Relaxed point defects in Re2TeSe3 (P-1)

Each is one defect in a periodic cell, named by the atoms that it adds and removes. Nearby atoms may have rearranged, and its site needn't be the most stable one. Unless it was free, the lattice is the bulk crystal's, which may come from another functional.

One interstitial H atom (HRe16Se24Te8, charge -1), loosely relaxed in r2SCAN+rVV10:
49
Lattice="-1.7828 7.3583 -6.7534 8.3386 1.2866 -6.6706 -8.3387 -4.6283 -6.7129" pbc="T T T"
Se -2.654 2.343 -15.275
Se 0.814 2.012 -15.08
Se -5.879 2.078 -15.115
Te -0.972 -0.716 -14.965
Te 2.3 5.28 -15.012
Se -0.88 5.098 -14.635
Re -1.126 1.627 -13.478
Re -7.831 1.653 -13.544
Re -4.055 1.451 -13.435
Re -2.829 3.927 -13.396
Re 3.873 3.874 -13.4
Re 0.592 -2.117 -13.338
Re -5.757 3.737 -13.326
Re 0.944 3.712 -13.339
Se 0.695 0.232 -12.162
Se -6.016 0.285 -12.216
Se 3.969 6.222 -12.216
Te -2.48 0.055 -11.811
Te 0.793 6.051 -11.847
Se -7.709 3.292 -11.746
Se -0.99 3.317 -11.729
Se -0.813 -3.014 -11.505
Se -4.212 3.027 -11.547
Se 2.48 3.002 -11.543
H 2.683 -0.669 -10.842
Se -4.325 0.987 -8.601
Se -1.026 7.019 -8.611
Se 2.408 0.983 -8.548
Se -0.818 0.718 -8.403
Se 5.875 0.667 -8.355
Te 0.68 3.949 -8.312
Te -2.64 -2.039 -8.247
Se -2.502 3.767 -7.953
Se -5.788 -2.239 -7.881
Se 4.195 3.731 -7.896
Re -2.747 0.337 -6.839
Re 3.936 0.263 -6.756
Re -2.42 6.115 -6.767
Re -5.712 0.116 -6.73
Re 0.998 0.09 -6.715
Re 2.242 2.56 -6.669
Re 6.004 2.341 -6.59
Re -0.675 2.396 -6.639
Se -0.988 -1.067 -5.493
Te -0.845 4.719 -5.145
Te -4.182 -1.314 -5.021
Se 4.063 1.941 -4.992
Se -2.636 1.974 -5.05
Se 0.836 1.669 -4.831

One interstitial H atom (HRe16Se24Te8, atomic moments summing to 0.9 μB), loosely relaxed in r2SCAN+rVV10:
49
Lattice="-1.7828 7.3583 -6.7534 8.3386 1.2866 -6.6706 -8.3387 -4.6283 -6.7129" pbc="T T T"
Se -2.659 2.336 -15.278
Se 0.818 2.018 -15.089
Se -5.887 2.065 -15.114
Te -0.981 -0.719 -14.976
Te 2.296 5.277 -14.998
Se -0.876 5.087 -14.63
Re -7.837 1.649 -13.528
Re -1.125 1.625 -13.486
Re 0.594 -2.12 -13.353
Re -4.059 1.446 -13.437
Re -2.83 3.918 -13.398
Re 3.878 3.878 -13.39
Re -5.764 3.728 -13.338
Re 0.945 3.701 -13.331
Se 0.698 0.234 -12.194
Se -6.02 0.276 -12.215
Se 3.961 6.227 -12.205
Te -2.48 0.05 -11.817
Se -7.71 3.311 -11.759
Te 0.788 6.045 -11.841
Se -0.994 3.308 -11.728
Se -4.217 3.018 -11.551
Se -0.81 -3.002 -11.508
Se 2.485 2.985 -11.544
H 2.736 -0.488 -10.8
Se -4.292 1.01 -8.603
Se -1.028 6.997 -8.607
Se 2.402 0.985 -8.539
Se -0.811 0.709 -8.412
Se 5.868 0.658 -8.353
Te 0.67 3.946 -8.307
Te -2.636 -2.045 -8.249
Se -5.788 -2.245 -7.913
Se 4.189 3.726 -7.895
Se -2.509 3.773 -7.939
Re -5.689 0.116 -6.754
Re -2.728 0.331 -6.821
Re 3.929 0.261 -6.75
Re -2.425 6.114 -6.76
Re 0.993 0.086 -6.71
Re 2.232 2.557 -6.662
Re 6.002 2.338 -6.594
Re -0.695 2.385 -6.638
Se -0.978 -1.08 -5.483
Te -0.85 4.716 -5.138
Te -4.185 -1.334 -5.048
Se 4.062 1.94 -4.99
Se -2.633 1.984 -5.038
Se 0.823 1.668 -4.831
